Relaxed structures: amorphous SiO2/HfO2 with an oxide layer of 50% Bi and 50% Ce

Each slab has the added oxide between SiO2 below and HfO2 above. Learned potentials melted, quenched and relaxed it. DFT then relaxed only its middle, for up to 12 steps.

A slab (Bi4Ce4Hf24O110Si24), relaxed in r2SCAN:
166
Lattice="10.5 0 0 0 10.5 0 0 0 30" pbc="T T F"
O 0.84 8.941 5.495
O 9.098 7.178 5.737
O 5.346 7.885 5.814
O 3.725 9.862 5.758
O 6.382 10.398 5.949
O 8.989 4.465 6
O 1.665 0.791 6.062
O 8.192 1.866 6.155
O 2.261 3.598 6.226
O 4.191 5.452 6.19
O 6.791 5.821 6.215
Si 2.143 9.735 6.199
Si 9.937 8.491 6.274
Si 5.168 9.394 6.382
O 8.937 9.77 6.364
Si 8.383 5.905 6.484
Si 5.375 6.476 6.613
Si 7.77 0.373 6.663
Si 1.586 2.216 6.824
Si 9.028 3.075 6.851
O 0.037 2.566 7.03
Si 2.922 4.879 7.018
O 1.899 6.135 7.257
O 2.336 8.826 7.56
O 10.449 7.977 7.729
Si 1.474 7.513 8.037
O 5.347 9.317 8.01
O 8.534 5.994 8.109
O 2.355 1.893 8.21
O 5.153 6.781 8.21
O 7.542 0.557 8.258
O 8.458 3.424 8.349
O 3.437 4.273 8.449
Si 5.214 8.133 9.125
Si 8.52 4.809 9.22
Si 2.932 2.97 9.264
O 1.68 7.236 9.599
Si 8.22 0.884 9.746
O 6.69 8.013 9.791
O 9.798 1.428 9.959
O 1.525 3.067 10.143
O 4.103 2.711 10.315
O 7.277 4.551 10.254
O 9.676 5.301 10.279
O 4.111 8.25 10.278
O 7.119 1.9 10.375
O 8.247 10.001 10.588
Si 0.63 1.882 10.844
Si 7.473 8.658 11.021
Si 7.057 3.265 11.248
O 1.661 0.628 11.256
O 3.64 5.23 11.416
Ce 2.667 7.173 11.435
O 8.61 7.578 11.499
Si 4.151 3.717 11.611
Si 9.612 6.269 11.592
O 0.603 6.784 12.013
O 5.686 3.577 12.073
O 6.373 9.021 12.154
O 0.233 2.501 12.277
O 8.111 3.028 12.421
Si 2.327 0.071 12.642
O 3.976 10.437 12.591
O 3.224 3.008 12.721
O 9.155 5.522 12.967
O 1.657 9.224 13.221
Si 5.24 9.524 13.21
Ce 9.646 3.548 13.727
O 4.46 8.148 13.709
O 1.891 1.139 13.909
Si 2.481 2.71 14.087
Bi 9.971 7.903 14.18
O 6.094 10.275 14.366
O 9.766 9.997 14.471
O 1.493 3.877 14.626
Bi 5.982 2.21 15.115
O 3.564 2.548 15.242
O 8.161 3.199 15.193
Si 3.921 7.988 15.282
O 3.056 6.585 15.368
Hf 1.254 10.124 15.477
O 3.052 9.318 15.623
O 0.806 8.059 15.834
Ce 7.899 9.843 15.949
O 8.618 7.88 16.047
O 5.243 7.984 16.219
Hf 2.011 5.19 16.344
O 5.834 3.972 16.488
O 0.029 4.9 16.613
Bi 7.875 4.856 16.553
O 7.104 1.134 16.664
O 1.827 1.205 16.724
O 4.654 1.175 16.673
Si 3.241 2.04 16.916
O 10.125 10.268 16.964
O 3.061 3.727 17.26
Ce 0.071 7.895 17.931
O 8.604 3.605 18.122
O 3.942 6.063 18.195
O 1.449 5.962 18.298
O 7.079 9.69 18.267
Hf 5.66 0.764 18.366
Hf 5.049 4.332 18.38
O 6.59 5.71 18.433
Bi 5.363 7.78 18.391
O 1.663 9.45 18.393
Hf 0.322 0.604 18.65
O 3.566 1.855 18.647
O 0.798 2.624 18.775
O 6.171 2.638 18.812
Hf 10.393 4.488 18.778
O 9.297 6.338 18.799
O 4.403 9.872 19.074
O 9.789 9.245 19.424
O 9.093 1.117 19.643
Hf 2.418 2.709 20.049
Hf 7.844 2.719 19.97
O 3.797 4.226 20.033
Hf 2.738 6.072 19.976
Hf 7.814 5.91 20.096
Hf 2.749 9.313 20.082
Hf 7.992 9.735 20.064
O 3.947 7.656 20.255
O 1.622 0.723 20.445
O 9.148 4.299 20.42
O 7.1 7.84 20.445
O 6.664 0.796 20.481
O 1.312 4.453 20.484
O 1.426 7.717 20.484
O 6.572 4.359 20.579
O 2.592 2.561 22.174
O 7.84 2.572 22.166
O 2.594 6.067 22.173
O 7.843 6.058 22.166
O 2.59 9.563 22.174
O 7.838 9.56 22.165
O 0.066 2.566 22.36
O 5.314 2.565 22.361
O 0.069 6.066 22.365
O 5.317 6.064 22.359
O 0.064 9.565 22.36
O 5.312 9.565 22.361
Hf 6.429 0.815 22.649
Hf 6.432 7.815 22.648
Hf 1.183 0.815 22.656
Hf 1.186 4.315 22.657
Hf 6.437 4.315 22.651
Hf 1.185 7.816 22.658
Hf 9.096 9.563 23.749
Hf 3.851 2.563 23.756
Hf 9.098 2.564 23.75
Hf 3.854 6.063 23.754
Hf 9.098 6.062 23.752
Hf 3.848 9.563 23.757
O 2.557 0.813 24.128
O 7.806 0.816 24.114
O 2.562 4.316 24.126
O 7.809 4.317 24.127
O 2.56 7.816 24.13
O 7.808 7.812 24.118
O 5 0.815 24.181
O 10.247 0.814 24.178
O 5.004 4.314 24.179
O 10.251 4.313 24.18
O 5.002 7.813 24.178
O 10.248 7.816 24.182

A slab (Bi4Ce4Hf24O110Si24), relaxed in r2SCAN:
166
Lattice="10.5 0 0 0 10.5 0 0 0 30" pbc="T T F"
O 9.739 0.756 5.344
O 1.187 9.284 5.474
O 9.006 8.667 5.672
O 8.738 3.546 5.771
O 8.251 6.157 5.755
Si 10.173 9.781 5.93
O 2.245 6.961 6.131
O 3.973 8.956 6.073
O 6.047 0.08 6.189
Si 9.345 2.083 6.255
O 5.645 2.652 6.28
O 3.972 4.904 6.28
O 6.487 8.022 6.342
Si 2.411 8.58 6.345
Si 8.047 7.609 6.469
Si 8.325 4.835 6.692
Si 5.438 9.182 6.748
O 3.032 2.526 6.798
O 0.265 2.458 6.921
Si 4.377 3.445 6.912
Si 6.451 1.424 6.992
O 8.058 1.578 7.115
Si 2.793 5.747 7.059
O 1.712 4.614 7.531
O 6.914 4.845 7.539
Si 1.647 2.975 7.553
O 10.213 9.863 7.551
O 9.506 5.06 7.805
O 2.159 9.079 7.881
O 8.411 7.379 8.078
O 3.34 6.514 8.371
O 5.422 9.258 8.391
O 5.941 1.275 8.525
O 4.755 3.789 8.472
O 0.404 7.352 8.474
Si 0.667 8.96 8.495
Si 9.608 6.411 8.703
Si 6.05 4.673 8.92
O 1.731 2.239 8.982
O 5.767 6.172 9.338
Si 4.245 6.59 9.744
Si 5.638 2.023 9.951
O 6.528 3.458 9.958
O 0.567 9.669 9.95
Ce 6.584 8.992 10.174
O 9.284 6.198 10.265
O 4.066 2.256 10.376
Si 2.433 2.415 10.459
O 4.412 8.017 10.466
O 8.671 9.303 10.64
O 6.049 0.72 10.886
O 3.829 5.503 10.858
O 1.929 3.853 11.076
Si 10.033 9.854 11.267
O 1.91 1.225 11.402
O 7.079 7.295 11.357
Bi 2.432 8.732 11.383
Si 8.355 6.335 11.633
Si 2.485 5.242 11.745
O 1.636 6.624 11.7
O 9.707 0.823 11.915
O 7.898 4.824 11.974
O 0.478 9.21 12.445
O 6.122 2.91 12.725
O 9.109 6.921 12.94
O 3.317 9.853 12.98
Ce 5.351 0.902 13.132
Si 7.444 3.739 13.072
O 7.435 0.261 13.299
Si 8.794 1.086 13.267
O 8.671 2.698 13.342
O 2.716 4.997 13.332
Ce 1.763 0.847 13.552
O 3.593 2.176 13.611
Bi 0.197 6.888 14.225
O 9.764 0.59 14.493
O 7.167 4.551 14.477
Hf 3.128 3.755 14.77
O 1.456 2.55 14.86
O 4.981 0.235 15.083
O 10.093 8.575 15.279
O 4.731 4.656 15.571
Si 6.214 4.077 15.702
Si 10.267 10.114 15.718
O 1.315 0.146 15.848
O 6.145 2.473 15.818
O 9.56 5.921 15.938
Si 5.185 1.223 16.347
Bi 7.768 6.823 16.455
O 2.226 4.239 16.611
O 3.707 1.868 16.717
Hf 1.536 2.068 16.902
O 10.171 2.718 16.956
O 6.912 4.868 16.958
O 9.595 10.289 17.153
O 6.141 0.39 17.352
Bi 10.036 4.506 17.912
O 7.976 6.499 18.525
O 1.455 0.756 18.646
Ce 3.265 4.702 18.556
O 1.48 3.327 18.808
O 4.972 6.087 18.767
O 5.069 3.496 18.89
O 8.294 3.672 18.956
O 1.27 8.709 18.995
O 4.654 8.783 18.96
Hf 10.137 9.968 19.025
O 8.217 9.138 19.062
Hf 6.316 10.087 19.144
Hf 6.621 4.898 19.183
O 4.567 0.752 19.313
Hf 2.971 10.053 19.482
O 9.886 1.107 20.134
O 2.768 6.278 20.059
O 6.837 1.129 20.304
O 10.004 6.392 20.257
Hf 4.78 7.391 20.402
Hf 8.294 7.533 20.394
Hf 1.259 2.209 20.476
Hf 4.834 2.286 20.518
Hf 8.386 2.438 20.542
Hf 1.151 7.398 20.551
O 6.623 6.282 20.683
O 3.122 3.472 20.845
O 2.724 0.881 20.929
O 6.407 8.787 20.903
O 10.023 8.867 20.937
O 10.127 3.463 21.028
O 6.552 3.598 20.958
O 3.048 8.679 20.998
O 1.266 2.372 22.609
O 4.791 2.373 22.612
O 8.279 2.37 22.615
O 1.281 7.623 22.608
O 4.801 7.625 22.605
O 8.291 7.622 22.61
O 1.283 4.898 22.807
O 4.789 4.899 22.808
O 8.285 4.901 22.813
O 1.282 10.151 22.8
O 4.786 10.152 22.799
O 8.285 10.152 22.807
Hf 3.033 3.792 23.092
Hf 6.536 3.787 23.101
Hf 10.031 3.786 23.098
Hf 3.035 9.041 23.085
Hf 6.537 9.037 23.089
Hf 10.033 9.037 23.091
Hf 1.278 1.124 24.192
Hf 4.783 1.123 24.193
Hf 8.281 1.124 24.2
Hf 1.287 6.375 24.194
Hf 4.792 6.378 24.193
Hf 8.289 6.377 24.2
O 3.025 2.422 24.559
O 6.53 2.42 24.578
O 10.024 2.421 24.576
O 3.038 5.236 24.616
O 6.536 5.232 24.624
O 10.04 5.23 24.622
O 3.042 7.675 24.556
O 6.542 7.674 24.568
O 10.037 7.673 24.57
O 3.032 10.483 24.61
O 6.528 10.477 24.616
O 10.033 10.478 24.618

A slab (Bi4Ce4Hf24O110Si24), relaxed in r2SCAN:
166
Lattice="10.5 0 0 0 10.5 0 0 0 29" pbc="T T F"
O 8.508 2.124 5.049
O 0.157 7.94 5.017
O 2.84 7.321 5.099
O 8 7.351 5.06
O 0.565 1.267 5.204
O 2.162 9.77 5.213
O 5.884 2.443 5.289
O 5.411 6.386 5.264
O 3.276 1.653 5.42
O 7.429 4.682 5.418
O 9.048 9.944 5.415
Si 1.643 8.293 5.596
Si 9.534 1 5.682
Si 7.337 3.072 5.723
Si 6.974 6.236 5.736
Si 9.2 8.319 5.666
Si 1.981 0.748 5.829
Si 3.934 6.487 5.959
Si 4.66 1.943 6.239
O 3.195 5.057 6.184
O 4.979 0.571 7.054
O 1.437 8.235 7.193
O 9.583 1.3 7.286
O 7.467 2.858 7.331
O 4.41 3.12 7.328
O 7.012 6.582 7.337
O 9.196 7.953 7.269
O 4.149 7.168 7.4
O 1.915 0.639 7.474
Si 3.121 4.091 7.472
O 1.792 3.168 7.604
O 7.395 0.229 7.901
Si 8.22 1.629 8.089
Si 5.835 0.018 8.307
Si 8.152 7.243 8.297
Si 1.863 1.843 8.566
O 5.502 8.983 8.578
Si 4.294 7.956 8.784
Si 1.464 8.293 8.779
O 3.362 4.854 8.855
O 2.964 8.815 9.175
O 8.717 6.112 9.339
O 8.007 8.547 9.311
O 1.392 6.78 9.352
O 0.188 9.097 9.357
O 0.523 1.785 9.514
O 8.497 2.036 9.61
O 5.704 0.823 9.696
O 2.997 1.679 9.708
O 4.67 6.86 9.921
Si 3.993 5.41 10.222
Si 9.299 9.008 10.207
Si 9.778 1.53 10.498
O 5.043 4.377 10.866
Si 9.133 6.218 10.924
O 9.29 10.482 10.914
Si 1.488 6.515 10.963
O 0.144 5.606 11.214
Si 5.651 0.627 11.284
Si 2.88 1.283 11.319
O 2.776 5.592 11.281
O 9.26 7.81 11.327
O 4.114 0.216 11.657
O 1.496 7.903 11.714
O 1.556 0.572 11.806
O 5.948 2.12 11.936
O 9.693 2.319 11.908
O 8.268 5.305 11.927
O 3.382 2.66 12.072
Si 4.861 3.348 12.104
O 6.584 10.158 12.134
Bi 9.559 4.123 13.109
Bi 1.331 9.312 13.289
Ce 7.959 1.065 13.416
O 5.177 4.087 13.471
O 8.021 3.093 13.941
O 3.061 8.236 13.921
Ce 4.562 9.762 14.156
O 2.916 0.313 14.457
O 5.598 6.347 14.849
O 6.416 0.516 14.854
Si 5.183 4.781 14.919
O 9.097 0.548 15.083
O 0.543 7.877 15.254
O 3.679 4.66 15.575
O 6.091 3.997 16.032
Bi 2.315 6.85 15.958
O 7.871 8.485 16.062
O 4.846 8.83 16.165
Bi 0.827 0.498 16.464
Hf 6.289 7.296 16.466
O 8.039 5.977 16.592
Hf 9.575 7.401 16.578
Ce 7.568 0.235 16.766
O 0.571 5.682 16.805
O 10.04 9.474 17.376
O 0.101 2.195 17.502
O 8.062 2.284 17.464
Ce 4.196 3.936 17.633
Hf 7.476 4.252 17.659
O 2.512 0.182 17.854
O 5.602 0.613 17.856
O 5.572 5.932 17.875
O 2.652 7.996 17.905
O 2.456 2.765 18.069
Hf 4.213 9.506 18.149
Hf 0.931 4.188 18.303
O 6.069 8.414 18.313
O 2.733 5.351 18.407
O 9.554 7.294 18.543
O 5.934 3.274 18.571
O 9.373 4.21 18.684
O 8.257 0.176 19.041
Hf 9.392 1.959 19.227
Hf 9.661 9.261 19.432
O 7.389 5.386 19.511
O 0.359 0.407 19.619
Hf 2.344 1.333 19.593
Hf 2.277 6.948 19.606
Hf 6.092 6.961 19.648
Hf 5.8 1.578 19.679
O 4.115 0.12 19.827
O 0.726 5.574 19.837
Hf 9.245 5.927 20.019
O 4.085 2.599 20.115
O 0.744 2.831 20.06
O 4.17 7.61 20.103
O 7.649 2.447 20.213
O 7.869 7.864 20.217
O 0.779 8.192 20.186
O 2.432 4.338 21.766
O 5.929 4.344 21.763
O 9.431 4.339 21.761
O 2.433 9.586 21.765
O 5.93 9.593 21.761
O 9.427 9.589 21.762
O 2.43 1.809 21.957
O 5.929 1.816 21.956
O 9.431 1.812 21.957
O 2.43 7.059 21.959
O 5.93 7.066 21.962
O 9.43 7.061 21.952
Hf 0.681 2.926 22.247
Hf 4.179 2.929 22.247
Hf 7.68 2.93 22.244
Hf 0.68 8.175 22.244
Hf 4.178 8.178 22.249
Hf 7.681 8.18 22.245
Hf 2.429 0.339 23.349
Hf 5.929 0.343 23.346
Hf 9.428 0.341 23.347
Hf 9.429 5.592 23.344
Hf 2.429 5.589 23.351
Hf 5.929 5.593 23.35
O 0.68 4.296 23.718
O 4.181 4.297 23.722
O 7.68 4.298 23.718
O 0.678 9.545 23.716
O 4.181 9.547 23.722
O 7.68 9.548 23.72
O 0.679 1.487 23.776
O 4.179 1.489 23.773
O 7.678 1.49 23.771
O 0.677 6.738 23.773
O 4.178 6.739 23.777
O 7.683 6.74 23.772

A slab (Bi4Ce4Hf24O110Si24), relaxed in r2SCAN:
166
Lattice="10.5 0 0 0 10.5 0 0 0 30" pbc="T T F"
O 2.934 7.616 5.305
O 2.021 5.082 5.458
O 2.283 10.496 5.673
O 10.009 3.853 5.824
O 4.697 5.555 5.863
Si 3.159 6.142 5.989
O 1.854 2.555 6.078
O 7.084 4.106 6.079
Si 2.674 8.983 6.187
Si 1.091 3.98 6.257
O 6.705 0.15 6.437
O 4.266 1.364 6.644
O 9.384 10.019 6.633
Si 2.622 1.268 6.657
Si 8.585 3.684 6.67
Si 6.032 5.204 6.753
O 4.204 9.258 6.764
Si 5.177 0.056 7.043
O 8.49 2.088 7.014
O 6.965 6.523 7.006
O 1.292 8.655 7.018
Si 8.154 0.487 7.165
O 9.471 7.399 7.237
Si 10.236 8.835 7.429
O 2.877 6.383 7.576
O 1.141 4.42 7.823
O 8.774 4.814 7.85
Si 8.352 6.4 7.869
O 2.164 1.002 8.216
O 5.543 4.683 8.226
Si 2.068 5.465 8.639
O 5.476 10.496 8.606
O 8.065 0.122 8.743
O 10.206 9.215 9.01
O 3.269 4.569 9.4
O 8.03 6.785 9.389
Si 4.825 4.097 9.504
O 5.185 2.506 9.685
O 1.258 6.272 9.736
Si 9.186 10.257 9.834
Si 2.166 0.935 9.89
Si 5.205 0.879 9.909
O 3.697 0.554 10.373
O 9.571 1.191 10.442
O 1.971 2.487 10.436
O 5.576 4.838 10.783
O 1.374 10.398 10.822
O 8.456 9.375 11.045
O 6.161 0.279 11.069
Ce 7.973 6.101 11.361
Si 1.008 6.215 11.357
O 8.343 4.257 11.544
O 10.02 6.799 11.628
Si 2.119 3.386 11.785
O 1.079 4.622 11.773
Si 7.047 9.646 11.861
O 6.388 8.103 11.994
O 3.563 4.05 12.107
O 1.942 7.222 12.163
Bi 9.67 2.284 12.295
Si 5.024 4.665 12.306
Ce 0.529 8.984 12.558
Bi 3.41 0.82 13.044
O 1.885 2.376 13.036
O 5.121 6.106 13.005
O 9.927 0.383 13.16
O 5.802 3.587 13.207
Si 5.649 7.628 13.434
O 7.125 10.083 13.369
O 8.002 2.157 13.709
O 4.428 8.579 13.784
O 2.131 9.976 13.897
O 9.844 8.507 14.13
Si 6.987 3.239 14.288
O 7.724 4.666 14.63
O 6.631 7.432 14.686
Bi 8.711 10.228 14.808
O 4.261 0.677 15.096
Bi 3.098 5.093 15.219
Hf 3.335 9.112 15.423
O 2.197 7.5 15.548
O 6.167 2.592 15.578
O 10.053 6.002 15.566
Si 8.884 4.912 15.793
O 3.552 3.102 15.859
Si 4.681 1.985 15.965
O 9.555 3.453 15.952
O 0.109 0.822 16.134
O 4.69 5.604 16.525
Hf 0.785 6.907 16.852
Ce 6.397 7.142 16.878
O 4.615 8.649 16.926
O 1.95 5.194 16.954
O 2.273 9.938 16.983
O 8.082 5.471 17.103
Si 0.714 10.28 17.21
O 8.101 0.993 17.295
O 10.437 8.843 17.315
O 7.707 8.654 17.425
O 4.838 1.466 17.541
Hf 9.672 2.208 17.453
Hf 6.759 1.839 18.419
O 8.029 3.284 18.403
O 2.214 7.23 18.548
O 0.326 0.651 18.579
Ce 3.689 5.105 18.557
O 10.398 3.717 18.705
O 10.159 6.646 18.692
O 2.485 3.245 18.81
Hf 3.668 8.741 18.814
O 4.967 6.898 18.921
Hf 8.903 8.374 18.993
Hf 8.79 5.004 19.177
Hf 3.633 1.72 19.283
O 7.639 6.777 19.259
O 5.223 3.482 19.426
O 2.756 10.419 19.421
O 5.326 9.321 19.866
O 7.152 0.974 20.042
O 0.186 8.768 20.163
Hf 0.996 3.54 20.366
Hf 1.197 6.981 20.367
O 2.425 5.206 20.497
Hf 6.164 7.488 20.522
Hf 0.754 0.193 20.607
O 7.843 8.958 20.665
O 2.139 1.835 20.776
O 10.268 5.247 20.84
O 3.031 8.124 20.763
O 4.698 1.518 20.931
O 10.114 1.84 20.942
O 7.76 4.512 20.852
Hf 6.103 0.053 21.534
Hf 5.995 3.724 21.536
O 5.136 5.766 21.568
O 7.529 6.925 22.055
O 6.912 2.162 22.327
O 5.514 8.452 22.253
O 1.987 10.26 22.252
O 1.622 3.616 22.377
O 1.841 6.876 22.392
O 9.998 10.235 22.375
Hf 3.199 1.624 22.514
Hf 8.837 5.304 22.631
O 9.884 7.094 22.629
Hf 8.804 1.481 22.666
O 4.247 3.442 22.666
Hf 3.141 5.237 22.691
Hf 3.43 8.66 22.7
O 4.425 0.084 22.938
O 9.493 3.399 22.87
Hf 8.5 8.603 23.037
O 7.497 10.397 23.034
O 6.928 4.816 23.411
Hf 6.055 6.68 23.49
O 4.059 6.827 23.752
Hf 0.805 10.333 23.964
Hf 0.63 3.448 24.071
Hf 0.744 6.986 24.09
O 2.018 1.665 24.177
O 2.099 8.712 24.33
O 10.014 1.483 24.358
O 2.01 5.091 24.4
O 10.034 5.274 24.411
O 7.33 7.807 24.442
O 10.072 8.744 24.515

A slab (Bi4Ce4Hf24O110Si24), relaxed in r2SCAN:
166
Lattice="10.5 0 0 0 10.5 0 0 0 30" pbc="T T F"
O 0.076 7.246 5.318
O 2.615 6.814 5.494
O 7.717 6.801 5.847
O 3.907 4.44 5.899
O 5.443 2.107 5.985
O 6.523 4.466 6.035
O 1.752 9.341 5.96
O 3.986 0.092 6.144
O 5.176 6.732 6.136
Si 1.427 7.761 6.069
Si 9.23 7.217 6.247
Si 3.738 6.014 6.326
O 6.92 10.473 6.33
O 9.103 8.836 6.433
Si 5.208 3.607 6.462
Si 6.545 5.991 6.603
Si 5.449 0.635 6.664
Si 2.524 10.424 6.891
O 1.488 1.186 7.117
Si 8.323 10.082 7.101
O 9.348 0.839 7.303
O 10.342 3.313 7.332
O 9.539 5.99 7.291
O 1.266 7.563 7.686
Si 0.108 1.765 7.812
O 3.376 6.123 7.911
O 5.057 3.62 8.078
Si 10.142 4.735 8.112
O 5.37 0.556 8.283
O 6.45 5.825 8.254
O 2.964 9.984 8.41
O 7.96 9.428 8.527
O 1.083 5.178 8.722
Si 2.001 6.512 8.682
Si 5.653 4.68 9.141
Si 4.172 0.146 9.289
O 0.489 1.635 9.385
O 9.281 4.826 9.49
O 6.792 3.764 9.909
O 9.014 7.54 9.875
Si 8.225 8.942 10.03
O 3.246 1.282 10.091
O 2.26 7.081 10.142
O 4.675 5.138 10.342
O 4.354 9.371 10.328
Si 1.593 1.058 10.459
Si 9.155 6.072 10.55
O 6.775 8.733 10.71
O 1.361 9.957 10.679
O 8.931 10.018 11.061
Si 7.447 4.066 11.375
O 7.828 5.671 11.363
Si 5.605 9.571 11.392
O 5.629 0.679 11.487
O 10.386 6.183 11.592
Bi 2.312 8.412 11.642
O 1.401 1.848 11.837
O 8.643 3.143 11.9
Si 4.773 4.777 11.948
O 3.715 3.65 12.39
O 6.175 4.09 12.392
O 4.619 6.234 12.641
O 5.139 8.808 12.742
Si 8.82 9.81 12.682
Bi 4.115 1.639 12.775
O 8.468 8.235 12.818
Ce 10.377 2.663 13.211
Si 0.026 6.062 13.226
O 7.587 0.076 13.425
O 0.665 4.637 13.536
O 10.188 10.218 13.457
Si 5.146 7.414 13.61
O 0.812 7.455 13.645
O 9.062 6.029 13.993
O 5.718 1.777 14.21
Si 8.203 7.384 14.181
O 6.603 7.113 14.311
Si 7.142 1.113 14.605
O 1.058 2.043 14.772
O 8.389 2.189 14.784
O 4.116 7.642 14.784
Bi 0.273 9.036 15.164
O 8.836 8.256 15.398
O 7.071 0.617 16.189
O 4.697 5.072 16.225
O 2.533 0.296 16.401
Bi 4.931 3.062 16.534
Hf 4.686 7.042 16.61
Hf 1.284 1.86 16.715
Hf 8.543 2.174 16.848
O 10.061 0.593 16.878
O 5.527 8.789 17.145
O 2.675 3.245 17.197
O 10.124 3.389 17.184
O 7.106 3.535 17.289
O 3.066 7.628 17.355
Ce 3.098 9.711 18.104
Hf 6.624 10.001 18.197
O 1.013 8.863 18.448
O 8.246 6.009 18.541
O 8.46 9.079 18.47
O 4.984 0.67 18.601
O 8.149 1.117 18.605
O 1.147 6.13 18.582
O 1.382 0.978 18.697
O 4.936 3.461 18.66
Hf 10.027 4.875 18.735
O 5.074 6.133 18.673
Ce 2.958 4.724 18.83
Hf 10.111 10.213 18.883
Hf 6.685 4.634 19.097
O 0.92 3.69 19.555
O 8.617 3.748 19.629
O 6.209 8.636 19.788
O 3.146 8.473 20.043
Hf 1.271 7.486 20.126
Ce 8.299 7.558 20.135
Hf 4.833 1.93 20.244
Hf 4.801 7.309 20.323
Hf 1.557 2.019 20.405
Hf 8.106 2.014 20.43
O 3.215 3.211 20.435
O 10.15 8.75 20.485
O 10.045 1.014 20.64
O 6.432 3.236 20.57
O 10.104 6.073 20.634
O 3.036 6.03 20.698
O 3.14 0.729 20.792
O 6.567 0.717 20.802
O 6.544 6.026 20.764
O 1.328 1.915 22.437
O 4.819 1.915 22.437
O 8.325 1.911 22.435
O 1.332 7.163 22.418
O 4.815 7.163 22.419
O 8.325 7.157 22.416
O 1.327 4.633 22.63
O 4.827 4.634 22.63
O 8.326 4.628 22.621
O 1.33 9.887 22.62
O 4.825 9.888 22.62
O 8.327 9.883 22.613
Hf 3.077 0.506 22.917
Hf 6.577 0.501 22.912
Hf 10.078 0.5 22.913
Hf 6.577 5.745 22.904
Hf 10.077 5.744 22.904
Hf 3.076 5.75 22.908
Hf 1.327 3.163 24.024
Hf 4.827 3.164 24.023
Hf 8.327 3.161 24.02
Hf 1.329 8.411 24.005
Hf 4.825 8.412 24.005
Hf 8.327 8.409 24
O 3.076 1.868 24.4
O 6.577 1.865 24.39
O 10.076 1.863 24.392
O 3.077 4.313 24.443
O 6.58 4.31 24.442
O 10.073 4.309 24.441
O 3.075 7.118 24.383
O 6.575 7.116 24.37
O 10.078 7.113 24.372
O 3.077 9.56 24.436
O 6.579 9.556 24.431
O 10.075 9.554 24.43
